Relaxed structures from a DFT study of Co on Ni's site at the antiphase boundary on (110) in NiAl (Pm-3m)

They can include metastable forms and reference structures, such as a clean host or a free molecule. Learned potentials proposed many of the starting structures, and made any amorphous part.

A guest at one site (Al72CoNi71, net moment 1.6 μB), relaxed in r2SCAN:
144
Lattice="0 8.1003 0 -8.5917 0 0 -1.4319 -2.842 24.3886" pbc="T T T"
Al -4.301 0.418 0.947
Al -7.164 0.418 0.954
Al -1.437 0.418 0.954
Ni -8.597 2.439 0.961
Ni -5.729 2.446 0.952
Ni -2.873 2.446 0.952
Al -7.163 4.468 0.956
Al -4.301 4.468 0.954
Al -1.439 4.468 0.956
Ni -8.597 6.498 0.96
Ni -5.729 6.491 0.952
Ni -2.873 6.491 0.952
Co -8.597 0.416 2.979
Ni -5.72 0.415 2.98
Ni -2.882 0.415 2.98
Al -7.163 2.439 2.979
Al -4.301 2.447 2.979
Al -1.439 2.439 2.979
Ni -8.597 4.465 2.98
Ni -5.737 4.465 2.98
Ni -2.865 4.465 2.98
Al -7.163 6.495 2.979
Al -4.301 6.486 2.978
Al -1.439 6.495 2.978
Al -7.165 0.422 5.007
Al -4.301 0.423 5.015
Al -1.438 0.423 5.007
Ni -8.597 2.442 4.994
Ni -5.729 2.45 5.003
Ni -2.874 2.45 5.003
Al -7.164 4.473 5.005
Al -4.301 4.473 5.008
Al -1.439 4.473 5.005
Ni -8.597 6.502 4.994
Ni -5.729 6.495 5.003
Ni -2.873 6.496 5.002
Ni -8.598 0.433 7.046
Ni -5.737 0.434 7.039
Ni -2.866 0.434 7.039
Al -7.166 2.453 7.026
Al -4.301 2.451 7.029
Al -1.436 2.453 7.026
Ni -8.598 4.484 7.016
Ni -5.732 4.484 7.038
Ni -2.872 4.484 7.038
Al -7.166 6.502 7.025
Al -4.301 6.504 7.028
Al -1.437 6.502 7.025
Al -7.165 0.405 9.069
Al -4.301 0.406 9.066
Al -1.437 0.405 9.069
Ni -8.598 2.428 9.053
Ni -5.735 2.431 9.052
Ni -2.868 2.43 9.052
Al -7.169 4.456 9.061
Al -4.301 4.456 9.066
Al -1.434 4.456 9.061
Ni -8.597 6.483 9.052
Ni -5.735 6.48 9.051
Ni -2.868 6.48 9.051
Al -7.166 2.429 11.038
Al -4.301 2.429 11.038
Al -1.437 2.429 11.039
Al -7.166 6.479 11.038
Al -4.301 6.479 11.037
Al -1.437 6.479 11.037
Ni -8.597 0.397 11.079
Ni -5.733 0.397 11.075
Ni -2.869 0.398 11.075
Ni -8.596 4.448 11.071
Ni -5.733 4.448 11.071
Ni -2.868 4.448 11.071
Ni -7.164 -0.379 13.199
Ni -4.301 -0.377 13.197
Ni -1.437 -0.379 13.198
Al -8.596 1.642 13.234
Al -5.732 1.642 13.234
Al -2.868 1.642 13.234
Ni -7.164 3.674 13.198
Ni -4.301 3.673 13.197
Ni -1.437 3.674 13.197
Al -8.596 5.692 13.233
Al -5.732 5.692 13.232
Al -2.868 5.692 13.232
Al -8.596 -0.385 15.206
Al -5.732 -0.385 15.205
Al -2.868 -0.385 15.205
Ni -7.164 1.641 15.221
Ni -4.3 1.64 15.22
Ni -1.436 1.641 15.221
Al -8.596 3.665 15.205
Al -5.732 3.665 15.205
Al -2.868 3.665 15.205
Ni -7.163 5.691 15.218
Ni -4.3 5.69 15.219
Ni -1.436 5.691 15.219
Ni -7.163 -0.414 17.232
Ni -4.3 -0.414 17.233
Ni -1.436 -0.416 17.233
Al -8.596 1.617 17.246
Al -5.732 1.617 17.247
Al -2.868 1.617 17.246
Ni -7.163 3.636 17.232
Ni -4.3 3.636 17.232
Ni -1.436 3.637 17.233
Al -8.595 5.668 17.244
Al -5.732 5.667 17.245
Al -2.869 5.668 17.244
Al -8.596 -0.403 19.262
Al -5.732 -0.403 19.263
Al -2.868 -0.403 19.262
Ni -7.165 1.622 19.273
Ni -4.299 1.622 19.273
Ni -1.436 1.622 19.274
Al -8.596 3.647 19.262
Al -5.732 3.647 19.263
Al -2.868 3.646 19.262
Ni -7.164 5.672 19.27
Ni -4.3 5.672 19.27
Ni -1.436 5.672 19.265
Al -8.596 -2.422 21.289
Al -5.733 -2.422 21.292
Al -2.869 -2.422 21.289
Ni -7.166 -0.395 21.29
Ni -4.299 -0.395 21.29
Ni -1.437 -0.398 21.289
Al -8.599 1.628 21.296
Al -5.733 1.628 21.292
Al -2.866 1.628 21.296
Ni -7.166 3.654 21.29
Ni -4.299 3.654 21.29
Ni -1.437 3.657 21.288
Ni -7.168 -2.423 23.314
Ni -4.297 -2.424 23.315
Ni -1.436 -2.424 23.307
Al -8.597 -0.398 23.316
Al -5.733 -0.399 23.314
Al -2.868 -0.398 23.316
Ni -7.163 1.627 23.315
Ni -4.302 1.627 23.315
Ni -1.437 1.626 23.337
Al -8.597 3.651 23.316
Al -5.733 3.653 23.313
Al -2.868 3.651 23.316

A guest at one site (Al72CoNi71, net moment 1.3 μB), relaxed in r2SCAN:
144
Lattice="0 8.1003 0 -8.5917 0 0 -1.4319 -2.842 24.3886" pbc="T T T"
Al -7.164 0.417 0.952
Al -4.301 0.417 0.953
Al -1.437 0.417 0.952
Ni -8.597 2.441 0.957
Ni -5.733 2.442 0.956
Ni -2.869 2.442 0.956
Al -7.165 4.467 0.954
Al -4.301 4.467 0.954
Al -1.437 4.467 0.954
Ni -8.597 6.492 0.955
Ni -5.733 6.492 0.955
Ni -2.869 6.492 0.956
Ni -8.597 0.414 2.976
Ni -5.733 0.413 2.979
Ni -2.869 0.413 2.979
Al -7.165 2.44 2.979
Al -4.301 2.44 2.979
Al -1.437 2.44 2.979
Ni -8.597 4.463 2.981
Ni -5.734 4.463 2.981
Ni -2.868 4.463 2.98
Al -7.165 6.49 2.978
Al -4.301 6.49 2.978
Al -1.437 6.49 2.978
Al -7.165 0.419 5.006
Al -4.301 0.419 5.008
Al -1.438 0.419 5.006
Ni -8.597 2.443 4.999
Ni -5.733 2.444 5
Ni -2.869 2.444 4.999
Al -7.167 4.469 5.01
Al -4.301 4.469 5.007
Al -1.436 4.469 5.01
Ni -8.597 6.495 4.997
Ni -5.734 6.494 4.998
Ni -2.868 6.494 4.998
Ni -8.598 0.427 7.032
Ni -5.737 0.428 7.04
Ni -2.866 0.428 7.041
Al -7.164 2.447 7.024
Al -4.301 2.446 7.024
Al -1.438 2.447 7.024
Ni -5.731 4.479 7.038
Ni -2.872 4.479 7.038
Al -7.166 6.496 7.023
Al -4.301 6.499 7.021
Al -1.437 6.496 7.023
Ni -8.598 4.474 7.053
Ni -8.597 2.421 9.05
Ni -5.731 2.428 9.05
Ni -2.872 2.428 9.05
Ni -8.598 6.472 9.048
Ni -5.73 6.473 9.046
Ni -2.872 6.474 9.046
Al -7.167 0.4 9.068
Al -4.302 0.401 9.062
Al -1.436 0.4 9.068
Al -7.164 4.449 9.067
Al -1.438 4.449 9.067
Al -4.301 4.451 9.066
Al -7.172 2.422 11.041
Al -4.301 2.432 11.038
Al -1.431 2.422 11.04
Al -7.162 6.477 11.032
Al -4.301 6.47 11.036
Al -1.441 6.477 11.033
Co -8.596 0.391 11.081
Ni -5.722 0.396 11.076
Ni -2.88 0.396 11.076
Ni -8.596 4.447 11.074
Ni -5.739 4.445 11.073
Ni -2.863 4.445 11.073
Ni -7.165 -0.378 13.197
Ni -4.301 -0.375 13.198
Ni -1.436 -0.378 13.197
Al -5.733 1.645 13.235
Al -2.867 1.645 13.235
Al -8.596 1.651 13.231
Ni -7.159 3.684 13.2
Ni -4.301 3.677 13.197
Ni -1.442 3.683 13.2
Al -8.596 5.7 13.23
Al -5.73 5.697 13.234
Al -2.87 5.697 13.234
Al -8.596 -0.378 15.203
Al -5.733 -0.379 15.206
Al -2.868 -0.379 15.206
Ni -7.165 1.65 15.22
Ni -4.3 1.645 15.221
Ni -1.435 1.65 15.22
Al -8.596 3.672 15.202
Al -5.73 3.67 15.206
Al -2.87 3.67 15.206
Ni -7.162 5.697 15.221
Ni -4.3 5.695 15.221
Ni -1.437 5.697 15.222
Ni -7.165 -0.41 17.23
Ni -4.3 -0.408 17.232
Ni -1.435 -0.41 17.231
Al -8.596 1.623 17.247
Al -5.733 1.622 17.246
Al -2.867 1.622 17.246
Ni -7.164 3.643 17.23
Ni -4.3 3.64 17.234
Ni -1.435 3.643 17.23
Al -8.596 5.673 17.246
Al -5.731 5.673 17.247
Al -2.869 5.673 17.247
Al -8.596 -0.401 19.263
Al -5.733 -0.4 19.262
Al -2.868 -0.4 19.262
Ni -7.165 1.624 19.273
Ni -4.3 1.625 19.271
Ni -1.436 1.625 19.273
Al -8.596 3.649 19.263
Al -5.733 3.65 19.263
Al -2.868 3.65 19.263
Ni -7.165 5.673 19.271
Ni -4.3 5.676 19.272
Ni -1.437 5.674 19.271
Al -8.597 -2.42 21.292
Al -5.733 -2.42 21.292
Al -2.869 -2.42 21.292
Ni -7.165 -0.394 21.291
Ni -4.301 -0.393 21.29
Ni -1.436 -0.394 21.291
Al -8.597 1.63 21.293
Al -5.733 1.63 21.292
Al -2.868 1.63 21.292
Ni -7.164 3.657 21.291
Ni -4.3 3.656 21.29
Ni -1.437 3.657 21.291
Ni -7.164 -2.423 23.314
Ni -4.301 -2.423 23.315
Ni -1.437 -2.423 23.314
Al -8.597 -0.397 23.317
Al -5.733 -0.398 23.317
Al -2.869 -0.398 23.317
Ni -7.164 1.628 23.315
Ni -4.3 1.627 23.315
Ni -1.437 1.628 23.316
Al -8.597 3.652 23.317
Al -5.732 3.652 23.317
Al -2.869 3.652 23.317

A guest at one site (Al72CoNi71, net moment 1.6 μB), relaxed in r2SCAN:
144
Lattice="0 8.1003 0 -8.5917 0 0 -1.4319 -2.842 24.3886" pbc="T T T"
Ni -8.597 2.442 0.949
Al -7.165 0.417 0.953
Al -4.301 0.417 0.954
Al -1.437 0.417 0.953
Ni -5.733 2.443 0.954
Ni -2.869 2.443 0.955
Al -7.165 4.468 0.954
Al -4.301 4.468 0.954
Al -1.437 4.468 0.954
Ni -8.597 6.492 0.958
Ni -5.734 6.492 0.957
Ni -2.868 6.493 0.957
Ni -8.597 0.418 2.977
Ni -5.734 0.414 2.979
Ni -2.868 0.414 2.979
Al -7.165 2.442 2.975
Al -4.301 2.441 2.978
Al -1.437 2.442 2.975
Ni -8.597 4.464 2.979
Ni -5.734 4.465 2.98
Ni -2.867 4.465 2.98
Al -7.168 6.492 2.983
Al -4.301 6.491 2.978
Al -1.434 6.492 2.983
Al -7.165 0.421 5.006
Al -4.301 0.423 5.005
Al -1.438 0.421 5.006
Ni -8.597 2.446 4.99
Ni -5.736 2.447 4.998
Ni -2.866 2.447 4.998
Al -7.165 4.472 5.008
Al -4.301 4.471 5.005
Al -1.437 4.472 5.008
Ni -8.597 6.497 5.024
Ni -5.731 6.497 5.001
Ni -2.872 6.497 5.001
Ni -8.598 0.43 7.037
Ni -5.729 0.429 7.034
Ni -2.874 0.429 7.034
Al -7.164 2.45 7.024
Al -1.439 2.45 7.024
Al -4.301 2.451 7.018
Ni -8.597 4.475 7.044
Ni -5.729 4.485 7.036
Ni -2.875 4.485 7.036
Al -7.162 6.5 7.029
Al -4.301 6.501 7.028
Al -1.44 6.5 7.029
Co -8.597 2.429 9.034
Ni -5.724 2.43 9.049
Ni -2.879 2.43 9.049
Al -7.166 0.41 9.064
Al -4.301 0.4 9.066
Al -1.437 0.41 9.064
Al -7.166 4.45 9.067
Al -4.301 4.461 9.066
Al -1.437 4.451 9.067
Ni -8.597 6.48 9.053
Ni -5.739 6.48 9.055
Ni -2.864 6.48 9.054
Al -7.169 2.433 11.031
Al -4.301 2.43 11.042
Al -1.434 2.433 11.031
Al -7.169 6.482 11.041
Al -4.301 6.48 11.039
Al -1.434 6.482 11.041
Ni -8.597 0.41 11.068
Ni -5.73 0.396 11.076
Ni -2.871 0.396 11.076
Ni -8.596 4.449 11.07
Ni -5.731 4.452 11.076
Ni -2.871 4.452 11.076
Ni -7.169 -0.376 13.2
Ni -4.301 -0.376 13.201
Ni -1.432 -0.376 13.2
Al -8.596 1.645 13.232
Al -5.734 1.642 13.232
Al -2.866 1.642 13.232
Ni -7.162 3.673 13.196
Ni -4.301 3.674 13.199
Ni -1.439 3.673 13.196
Al -8.596 5.689 13.232
Al -5.732 5.694 13.235
Al -2.868 5.694 13.235
Al -8.596 -0.383 15.208
Al -5.732 -0.384 15.206
Al -2.868 -0.384 15.206
Ni -7.164 1.641 15.219
Ni -4.3 1.642 15.219
Ni -1.436 1.641 15.219
Al -8.596 3.667 15.204
Al -5.733 3.666 15.205
Al -2.867 3.666 15.205
Ni -7.164 5.694 15.219
Ni -4.3 5.69 15.221
Ni -1.436 5.694 15.219
Ni -7.164 -0.415 17.233
Ni -4.299 -0.413 17.233
Ni -1.436 -0.415 17.233
Al -8.596 1.618 17.246
Al -5.732 1.617 17.245
Al -2.868 1.618 17.245
Ni -7.164 3.635 17.232
Ni -4.3 3.637 17.232
Ni -1.435 3.635 17.232
Al -8.596 5.667 17.246
Al -5.733 5.668 17.246
Al -2.868 5.668 17.246
Al -8.596 -0.404 19.263
Al -5.732 -0.403 19.262
Al -2.869 -0.403 19.263
Ni -7.164 1.621 19.272
Ni -4.3 1.623 19.271
Ni -1.436 1.62 19.271
Al -8.596 3.647 19.263
Al -5.733 3.647 19.263
Al -2.867 3.647 19.263
Ni -7.164 5.672 19.272
Ni -4.3 5.671 19.272
Ni -1.436 5.673 19.272
Al -8.597 -2.422 21.292
Al -5.733 -2.422 21.292
Al -2.869 -2.422 21.292
Ni -7.164 -0.395 21.29
Ni -4.301 -0.396 21.291
Ni -1.437 -0.395 21.29
Al -8.597 1.629 21.292
Al -5.732 1.628 21.292
Al -2.869 1.628 21.292
Ni -7.164 3.655 21.291
Ni -4.3 3.654 21.29
Ni -1.437 3.656 21.292
Ni -7.164 -2.424 23.315
Ni -4.301 -2.424 23.315
Ni -1.437 -2.423 23.316
Al -8.595 -0.399 23.315
Al -5.733 -0.399 23.317
Al -2.87 -0.399 23.315
Ni -7.164 1.626 23.314
Ni -4.301 1.627 23.315
Ni -1.437 1.624 23.316
Al -8.597 3.651 23.318
Al -5.733 3.652 23.318
Al -2.868 3.651 23.317

A guest at one site (Al72CoNi71, net moment 1.9 μB), relaxed in r2SCAN:
144
Lattice="0 8.1003 0 -8.5917 0 0 -1.4319 -2.842 24.3886" pbc="T T T"
Al -7.165 0.418 0.951
Al -4.301 0.418 0.953
Al -1.437 0.418 0.951
Ni -8.597 2.44 0.953
Ni -5.735 2.443 0.956
Ni -2.867 2.443 0.955
Al -7.168 4.468 0.958
Al -4.301 4.468 0.953
Al -1.434 4.468 0.958
Ni -8.597 6.495 0.953
Ni -5.735 6.493 0.955
Ni -2.867 6.493 0.955
Ni -8.596 0.417 2.973
Ni -5.736 0.416 2.98
Ni -2.866 0.416 2.98
Al -7.166 2.444 2.979
Al -4.301 2.442 2.975
Al -1.435 2.443 2.978
Ni -8.597 4.468 3.003
Ni -5.732 4.466 2.981
Ni -2.87 4.466 2.981
Al -7.166 6.493 2.978
Al -4.301 6.494 2.975
Al -1.436 6.493 2.978
Al -7.163 0.423 5.007
Al -4.301 0.423 5.002
Al -1.439 0.423 5.007
Ni -8.597 2.443 5.008
Ni -5.729 2.45 4.995
Ni -2.874 2.45 4.995
Al -7.163 4.473 5.011
Al -4.301 4.472 5.008
Al -1.44 4.473 5.011
Ni -8.597 6.503 5.006
Ni -5.728 6.495 4.995
Ni -2.874 6.495 4.995
Co -8.598 0.424 7.036
Ni -5.721 0.432 7.038
Ni -2.883 0.431 7.038
Al -7.163 2.448 7.027
Al -1.44 2.448 7.027
Al -4.301 2.456 7.025
Ni -8.598 4.481 7.039
Ni -5.736 4.481 7.039
Ni -2.867 4.481 7.038
Al -7.161 6.501 7.025
Al -4.301 6.496 7.025
Al -1.441 6.501 7.025
Ni -8.597 2.428 9.049
Ni -8.597 6.485 9.046
Al -7.164 0.406 9.065
Al -4.301 0.406 9.072
Al -1.439 0.406 9.065
Ni -5.729 2.433 9.054
Ni -2.874 2.433 9.055
Al -7.162 4.456 9.063
Al -4.301 4.456 9.066
Al -1.441 4.456 9.063
Ni -5.729 6.479 9.055
Ni -2.875 6.479 9.055
Al -7.167 2.432 11.038
Al -4.302 2.429 11.041
Al -1.436 2.432 11.038
Al -7.165 6.481 11.037
Al -4.301 6.482 11.041
Al -1.438 6.48 11.037
Ni -8.597 0.4 11.078
Ni -5.737 0.399 11.073
Ni -2.865 0.399 11.073
Ni -5.731 4.449 11.073
Ni -2.871 4.449 11.073
Ni -8.597 4.455 11.056
Ni -7.165 -0.378 13.198
Ni -4.3 -0.374 13.197
Ni -1.437 -0.379 13.198
Al -8.596 1.642 13.234
Al -5.734 1.642 13.234
Al -2.866 1.643 13.234
Ni -7.166 3.677 13.194
Ni -4.301 3.672 13.199
Ni -1.435 3.677 13.194
Al -8.596 5.692 13.231
Al -5.731 5.693 13.234
Al -2.869 5.693 13.234
Al -8.596 -0.386 15.206
Al -5.732 -0.386 15.206
Al -2.868 -0.385 15.205
Ni -7.165 1.639 15.22
Ni -4.3 1.64 15.22
Ni -1.435 1.639 15.22
Al -8.596 3.664 15.204
Al -5.733 3.665 15.205
Al -2.867 3.664 15.204
Ni -7.164 5.69 15.219
Ni -4.3 5.689 15.22
Ni -1.436 5.69 15.219
Ni -7.164 -0.416 17.233
Ni -4.299 -0.414 17.232
Ni -1.435 -0.417 17.232
Al -8.596 1.617 17.246
Al -5.733 1.617 17.246
Al -2.867 1.617 17.246
Ni -7.164 3.635 17.232
Ni -4.299 3.635 17.231
Ni -1.436 3.636 17.232
Al -8.596 5.666 17.245
Al -5.732 5.667 17.245
Al -2.868 5.667 17.246
Al -8.596 -0.403 19.263
Al -5.732 -0.403 19.263
Al -2.868 -0.403 19.263
Ni -7.164 1.622 19.272
Ni -4.3 1.622 19.271
Ni -1.437 1.623 19.272
Al -8.596 3.647 19.262
Al -5.732 3.647 19.262
Al -2.868 3.647 19.262
Ni -7.164 5.673 19.27
Ni -4.301 5.671 19.271
Ni -1.436 5.673 19.271
Al -8.595 -2.422 21.29
Al -5.733 -2.422 21.292
Al -2.87 -2.422 21.29
Ni -7.164 -0.395 21.29
Ni -4.301 -0.395 21.291
Ni -1.437 -0.397 21.291
Al -8.597 1.628 21.293
Al -5.733 1.628 21.293
Al -2.868 1.628 21.292
Ni -7.164 3.654 21.29
Ni -4.301 3.655 21.29
Ni -1.437 3.656 21.292
Ni -7.164 -2.424 23.314
Ni -4.3 -2.423 23.314
Ni -1.437 -2.424 23.309
Al -8.596 -0.398 23.317
Al -5.733 -0.398 23.317
Al -2.869 -0.398 23.317
Ni -7.165 1.626 23.316
Ni -4.3 1.626 23.316
Ni -1.436 1.626 23.317
Al -8.596 3.651 23.317
Al -5.733 3.652 23.317
Al -2.869 3.651 23.317

A guest at one site (Al72CoNi71, net moment 1.8 μB), relaxed in r2SCAN:
144
Lattice="0 8.1003 0 -8.5917 0 0 -1.4319 -2.842 24.3886" pbc="T T T"
Al -7.162 0.419 0.954
Al -4.301 0.411 0.954
Al -1.44 0.419 0.954
Co -8.597 2.441 0.953
Ni -5.72 2.442 0.956
Ni -2.882 2.441 0.955
Al -7.162 4.464 0.954
Al -4.301 4.472 0.954
Al -1.439 4.464 0.954
Ni -8.597 6.492 0.956
Ni -5.736 6.492 0.957
Ni -2.866 6.492 0.956
Ni -8.597 0.418 2.974
Ni -5.729 0.411 2.984
Ni -2.873 0.411 2.984
Al -7.164 2.44 2.978
Al -4.301 2.44 2.985
Al -1.438 2.44 2.978
Ni -8.597 4.459 2.975
Ni -5.729 4.466 2.984
Ni -2.873 4.466 2.984
Al -7.163 6.491 2.976
Al -4.301 6.491 2.979
Al -1.439 6.49 2.976
Al -7.166 0.422 5.009
Al -4.301 0.423 5.012
Al -1.436 0.421 5.009
Ni -8.597 2.447 5.006
Ni -5.736 2.447 4.999
Ni -2.866 2.446 4.999
Al -7.166 4.473 5.009
Al -4.301 4.471 5.012
Al -1.437 4.473 5.009
Ni -8.597 6.496 4.978
Ni -5.732 6.497 4.999
Ni -2.87 6.497 4.999
Ni -8.598 0.436 7.041
Ni -5.736 0.433 7.039
Ni -2.868 0.434 7.039
Al -7.165 2.453 7.028
Al -4.301 2.453 7.025
Al -1.437 2.453 7.028
Ni -8.598 4.482 7.04
Ni -5.735 4.484 7.039
Ni -2.868 4.484 7.039
Al -7.168 6.503 7.021
Al -4.301 6.503 7.026
Al -1.434 6.503 7.021
Ni -8.598 6.482 9.049
Ni -2.868 6.482 9.05
Al -7.166 0.406 9.066
Al -4.301 0.406 9.065
Al -1.437 0.406 9.066
Ni -8.597 2.431 9.056
Ni -5.734 2.431 9.052
Ni -2.869 2.431 9.052
Al -7.166 4.457 9.066
Al -4.301 4.457 9.065
Al -1.437 4.457 9.066
Ni -5.734 6.481 9.05
Al -7.165 2.43 11.039
Al -4.302 2.43 11.038
Al -1.438 2.43 11.039
Al -7.166 6.48 11.037
Al -4.301 6.48 11.036
Al -1.437 6.48 11.037
Ni -8.597 0.401 11.073
Ni -5.733 0.398 11.072
Ni -2.869 0.399 11.073
Ni -8.597 4.448 11.074
Ni -5.732 4.449 11.073
Ni -2.869 4.449 11.073
Ni -7.165 -0.376 13.196
Ni -4.301 -0.376 13.197
Ni -1.436 -0.376 13.196
Al -8.596 1.643 13.234
Al -5.732 1.643 13.233
Al -2.868 1.643 13.234
Ni -7.164 3.674 13.198
Ni -4.301 3.674 13.198
Ni -1.437 3.674 13.199
Al -8.596 5.692 13.233
Al -5.732 5.693 13.232
Al -2.868 5.693 13.233
Al -8.595 -0.385 15.203
Al -5.732 -0.385 15.204
Al -2.869 -0.385 15.203
Ni -7.163 1.641 15.22
Ni -4.3 1.641 15.22
Ni -1.436 1.639 15.22
Al -8.596 3.665 15.206
Al -5.732 3.666 15.206
Al -2.868 3.665 15.206
Ni -7.164 5.691 15.219
Ni -4.3 5.691 15.219
Ni -1.436 5.692 15.22
Ni -7.163 -0.414 17.23
Ni -4.3 -0.413 17.231
Ni -1.436 -0.414 17.226
Al -8.596 1.618 17.245
Al -5.732 1.618 17.246
Al -2.868 1.618 17.245
Ni -7.164 3.636 17.233
Ni -4.299 3.637 17.233
Ni -1.436 3.636 17.235
Al -8.596 5.667 17.245
Al -5.732 5.668 17.246
Al -2.868 5.667 17.245
Al -8.596 -0.403 19.259
Al -5.732 -0.403 19.262
Al -2.868 -0.403 19.26
Ni -7.166 1.622 19.271
Ni -4.299 1.622 19.271
Ni -1.437 1.62 19.269
Al -8.599 3.647 19.267
Al -5.732 3.647 19.262
Al -2.866 3.647 19.267
Ni -7.166 5.672 19.271
Ni -4.299 5.672 19.27
Ni -1.436 5.674 19.269
Al -8.597 -2.423 21.291
Al -5.733 -2.421 21.288
Al -2.868 -2.423 21.291
Ni -7.167 -0.395 21.29
Ni -4.298 -0.395 21.29
Ni -1.437 -0.396 21.283
Al -8.597 1.628 21.292
Al -5.733 1.627 21.289
Al -2.868 1.628 21.292
Ni -7.163 3.655 21.291
Ni -4.301 3.655 21.291
Ni -1.437 3.655 21.313
Ni -7.16 -2.427 23.311
Ni -4.305 -2.426 23.311
Ni -1.437 -2.42 23.32
Al -8.595 -0.399 23.316
Al -5.733 -0.399 23.31
Al -2.87 -0.399 23.316
Ni -7.16 1.628 23.311
Ni -4.305 1.629 23.311
Ni -1.436 1.622 23.321
Al -8.594 3.651 23.32
Al -5.733 3.651 23.317
Al -2.871 3.651 23.32
